Relaxed structures from a DFT study of CNH2 adsorbed on Co(0001)

They can include metastable forms and reference structures, such as a clean host or a free molecule. Learned potentials proposed many of the starting structures, and made any amorphous part.

A slab (CCo64H2N, net moment 102.6 μB), relaxed in rev-vdW-DF2 with the first 32 atoms held:
68
Lattice="9.913 0 0 -4.9565 8.5849 0 0 0 22.5" pbc="T T F"
Co 0 1.431 6
Co 2.478 1.431 6
Co 4.957 1.431 6
Co 7.435 1.431 6
Co -1.239 3.577 6
Co 1.239 3.577 6
Co 3.717 3.577 6
Co 6.196 3.577 6
Co -2.478 5.723 6
Co 0 5.723 6
Co 2.478 5.723 6
Co 4.957 5.723 6
Co -3.717 7.87 6
Co -1.239 7.87 6
Co 1.239 7.87 6
Co 3.717 7.87 6
Co 1.239 0.715 8.001
Co 3.717 0.715 8.001
Co 6.196 0.715 8.001
Co 8.674 0.715 8.001
Co 0 2.862 8.001
Co 2.478 2.862 8.001
Co 4.957 2.862 8.001
Co 7.435 2.862 8.001
Co -1.239 5.008 8.001
Co 1.239 5.008 8.001
Co 3.717 5.008 8.001
Co 6.196 5.008 8.001
Co -2.478 7.154 8.001
Co 0 7.154 8.001
Co 2.478 7.154 8.001
Co 4.957 7.154 8.001
Co 0.007 1.427 10.045
Co 2.487 1.435 10.026
Co 4.964 1.43 10.037
Co 7.441 1.436 10.025
Co -1.235 3.571 10.044
Co 1.248 3.571 10.043
Co 3.726 3.579 10.041
Co 6.2 3.578 10.043
Co -2.47 5.722 10.038
Co 0.008 5.72 10.039
Co 2.484 5.722 10.038
Co 4.963 5.722 10.045
Co -3.715 7.869 10.041
Co -1.233 7.868 10.037
Co 1.248 7.869 10.037
Co 3.73 7.87 10.04
Co 1.275 0.708 12.035
Co 3.714 0.715 11.976
Co 6.209 0.717 11.976
Co 8.645 0.704 12.035
Co 0.006 2.878 12.031
Co 2.501 2.868 11.977
Co 4.961 2.856 11.985
Co 7.422 2.868 11.978
Co -1.234 5.005 11.977
Co 1.244 5.006 11.976
Co 3.717 5.011 11.984
Co 6.206 5.011 11.985
Co 4.961 7.139 11.986
Co -2.475 7.16 11.977
Co 0.005 7.156 11.976
Co 2.485 7.16 11.976
C 0 1.314 13.244
N -0.004 1.488 14.578
H -0.876 1.543 15.1
H 0.867 1.561 15.102

A slab (CCo64H2N, net moment 102.5 μB), relaxed in rev-vdW-DF2 with the first 32 atoms held:
68
Lattice="9.913 0 0 -4.9565 8.5849 0 0 0 22.5" pbc="T T F"
Co 0 1.431 6
Co 2.478 1.431 6
Co 4.957 1.431 6
Co 7.435 1.431 6
Co -1.239 3.577 6
Co 1.239 3.577 6
Co 3.717 3.577 6
Co 6.196 3.577 6
Co -2.478 5.723 6
Co 0 5.723 6
Co 2.478 5.723 6
Co 4.957 5.723 6
Co -3.717 7.87 6
Co -1.239 7.87 6
Co 1.239 7.87 6
Co 3.717 7.87 6
Co 1.239 0.715 8.001
Co 3.717 0.715 8.001
Co 6.196 0.715 8.001
Co 8.674 0.715 8.001
Co 0 2.862 8.001
Co 2.478 2.862 8.001
Co 4.957 2.862 8.001
Co 7.435 2.862 8.001
Co -1.239 5.008 8.001
Co 1.239 5.008 8.001
Co 3.717 5.008 8.001
Co 6.196 5.008 8.001
Co -2.478 7.154 8.001
Co 0 7.154 8.001
Co 2.478 7.154 8.001
Co 4.957 7.154 8.001
Co 0.005 1.426 10.037
Co 2.485 1.425 10.039
Co 4.967 1.427 10.043
Co 7.436 1.422 10.026
Co -1.237 3.575 10.041
Co 1.245 3.571 10.038
Co 3.725 3.577 10.044
Co 6.202 3.573 10.045
Co -2.471 5.713 10.039
Co 0.005 5.718 10.044
Co 2.48 5.719 10.043
Co 4.956 5.716 10.026
Co -3.712 7.863 10.037
Co -1.235 7.865 10.038
Co 1.243 7.861 10.041
Co 3.722 7.864 10.037
Co 1.24 0.71 11.977
Co 3.722 0.712 11.976
Co 6.202 0.693 11.977
Co 8.673 0.718 11.976
Co 4.947 2.848 12.031
Co 7.46 2.835 12.035
Co -0.003 2.856 11.977
Co 2.484 2.858 11.977
Co -1.223 5.011 11.986
Co 1.242 4.997 11.985
Co 3.706 5.016 11.978
Co 6.193 5.039 12.035
Co -2.479 7.146 11.976
Co 4.962 7.143 11.976
Co -0.003 7.153 11.984
Co 2.486 7.153 11.985
C 6.295 3.636 13.244
N 6.144 3.548 14.578
H 6.505 2.748 15.095
H 5.684 4.287 15.107

A slab (CCo64H2N, net moment 102.4 μB), relaxed in rev-vdW-DF2 with the first 32 atoms held:
68
Lattice="9.913 0 0 -4.9565 8.5849 0 0 0 22.5" pbc="T T F"
Co 0 1.431 6
Co 2.478 1.431 6
Co 4.957 1.431 6
Co 7.435 1.431 6
Co -1.239 3.577 6
Co 1.239 3.577 6
Co 3.717 3.577 6
Co 6.196 3.577 6
Co -2.478 5.723 6
Co 0 5.723 6
Co 2.478 5.723 6
Co 4.957 5.723 6
Co -3.717 7.87 6
Co -1.239 7.87 6
Co 1.239 7.87 6
Co 3.717 7.87 6
Co 1.239 0.715 8.001
Co 3.717 0.715 8.001
Co 6.196 0.715 8.001
Co 8.674 0.715 8.001
Co 0 2.862 8.001
Co 2.478 2.862 8.001
Co 4.957 2.862 8.001
Co 7.435 2.862 8.001
Co -1.239 5.008 8.001
Co 1.239 5.008 8.001
Co 3.717 5.008 8.001
Co 6.196 5.008 8.001
Co -2.478 7.154 8.001
Co 0 7.154 8.001
Co 2.478 7.154 8.001
Co 4.957 7.154 8.001
Co 0.01 1.431 10.04
Co 2.483 1.428 10.044
Co 4.962 1.431 10.043
Co 7.443 1.426 10.038
Co -1.231 3.573 10.045
Co 1.244 3.568 10.04
Co 3.73 3.57 10.025
Co 6.206 3.573 10.041
Co -2.47 5.716 10.041
Co 0.008 5.719 10.038
Co 2.486 5.717 10.036
Co 4.964 5.719 10.037
Co -3.705 7.862 10.025
Co -1.236 7.865 10.043
Co 1.246 7.866 10.037
Co 3.727 7.866 10.036
Co 1.219 0.685 12.035
Co 3.734 0.706 12.029
Co 6.198 0.712 11.976
Co 8.685 0.711 11.977
Co -0.007 2.865 11.985
Co 2.495 2.894 12.035
Co 4.978 2.87 11.977
Co 7.441 2.852 11.984
Co -1.227 5.007 11.984
Co 1.248 5 11.977
Co 3.72 4.998 11.975
Co 6.197 5.007 11.984
Co -2.475 7.131 11.977
Co 2.486 7.15 11.976
Co 0.004 7.153 11.976
Co 4.967 7.157 11.975
C 2.383 1.486 13.24
N 2.522 1.405 14.576
H 2.122 0.63 15.101
H 2.996 2.139 15.1

A slab (CCo64H2N, net moment 102.5 μB), relaxed in rev-vdW-DF2 with the first 32 atoms held:
68
Lattice="9.913 0 0 -4.9565 8.5849 0 0 0 22.5" pbc="T T F"
Co 0 1.431 6
Co 2.478 1.431 6
Co 4.957 1.431 6
Co 7.435 1.431 6
Co -1.239 3.577 6
Co 1.239 3.577 6
Co 3.717 3.577 6
Co 6.196 3.577 6
Co -2.478 5.723 6
Co 0 5.723 6
Co 2.478 5.723 6
Co 4.957 5.723 6
Co -3.717 7.87 6
Co -1.239 7.87 6
Co 1.239 7.87 6
Co 3.717 7.87 6
Co 1.239 0.715 8.001
Co 3.717 0.715 8.001
Co 6.196 0.715 8.001
Co 8.674 0.715 8.001
Co 0 2.862 8.001
Co 2.478 2.862 8.001
Co 4.957 2.862 8.001
Co 7.435 2.862 8.001
Co -1.239 5.008 8.001
Co 1.239 5.008 8.001
Co 3.717 5.008 8.001
Co 6.196 5.008 8.001
Co -2.478 7.154 8.001
Co 0 7.154 8.001
Co 2.478 7.154 8.001
Co 4.957 7.154 8.001
Co 0.008 1.429 10.044
Co 2.485 1.427 10.048
Co 4.963 1.429 10.037
Co 7.44 1.425 10.035
Co 1.245 3.571 10.044
Co 3.732 3.574 10.015
Co 6.207 3.573 10.043
Co -2.469 5.715 10.043
Co 0.007 5.722 10.035
Co 2.487 5.719 10.033
Co 4.964 5.719 10.041
Co -3.707 7.858 10.015
Co -1.234 7.865 10.037
Co 1.246 7.866 10.039
Co 3.726 7.864 10.033
Co -1.226 3.57 10.053
Co 1.212 0.694 12.036
Co 3.722 0.713 11.99
Co 6.192 0.715 11.977
Co 8.661 0.707 11.973
Co 0.016 2.852 12.047
Co 2.483 2.896 12.036
Co 4.952 2.861 11.975
Co 7.441 2.856 11.983
Co -1.231 5.005 11.983
Co 1.24 5.023 11.973
Co 3.713 5 11.974
Co 6.198 5.007 11.985
Co -2.48 7.158 11.974
Co -0.002 7.158 11.977
Co 2.482 7.152 11.975
Co 4.961 7.162 11.974
C 1.479 2.008 13.298
N 1.372 2.069 14.631
H 0.909 1.329 15.157
H 1.781 2.839 15.157

A slab (CCo64H2N, net moment 102.5 μB), relaxed in rev-vdW-DF2 with the first 32 atoms held:
68
Lattice="9.913 0 0 -4.9565 8.5849 0 0 0 22.5" pbc="T T F"
Co 0 1.431 6
Co 2.478 1.431 6
Co 4.957 1.431 6
Co 7.435 1.431 6
Co -1.239 3.577 6
Co 1.239 3.577 6
Co 3.717 3.577 6
Co 6.196 3.577 6
Co -2.478 5.723 6
Co 0 5.723 6
Co 2.478 5.723 6
Co 4.957 5.723 6
Co -3.717 7.87 6
Co -1.239 7.87 6
Co 1.239 7.87 6
Co 3.717 7.87 6
Co 1.239 0.715 8.001
Co 3.717 0.715 8.001
Co 6.196 0.715 8.001
Co 8.674 0.715 8.001
Co 0 2.862 8.001
Co 2.478 2.862 8.001
Co 4.957 2.862 8.001
Co 7.435 2.862 8.001
Co -1.239 5.008 8.001
Co 1.239 5.008 8.001
Co 3.717 5.008 8.001
Co 6.196 5.008 8.001
Co -2.478 7.154 8.001
Co 0 7.154 8.001
Co 2.478 7.154 8.001
Co 4.957 7.154 8.001
Co 0.014 1.428 10.015
Co 2.489 1.427 10.043
Co 7.44 1.426 10.044
Co -1.231 3.573 10.033
Co 1.245 3.574 10.041
Co 3.726 3.569 10.043
Co 6.202 3.576 10.034
Co -2.473 5.72 10.039
Co 0.008 5.718 10.033
Co 2.488 5.713 10.015
Co 4.961 5.719 10.037
Co -3.711 7.868 10.037
Co -1.235 7.864 10.034
Co 1.246 7.867 10.044
Co 3.723 7.866 10.048
Co 4.968 1.424 10.052
Co 1.233 0.715 11.975
Co 3.722 0.711 11.983
Co 6.209 0.708 12.044
Co 8.677 0.749 12.037
Co -0.005 2.854 11.975
Co 2.479 2.861 11.985
Co 4.963 2.86 11.983
Co 7.435 2.878 11.972
Co -1.236 5.006 11.975
Co 1.243 5.017 11.975
Co 3.715 5.013 11.975
Co 6.193 5.012 11.977
Co -0.014 7.146 11.973
Co 2.45 7.135 12.037
Co -2.483 7.154 11.977
Co 4.96 7.152 11.99
C 2.699 8.458 13.297
N 2.579 8.526 14.628
H 7.937 0.715 15.155
H 2.106 7.792 15.152
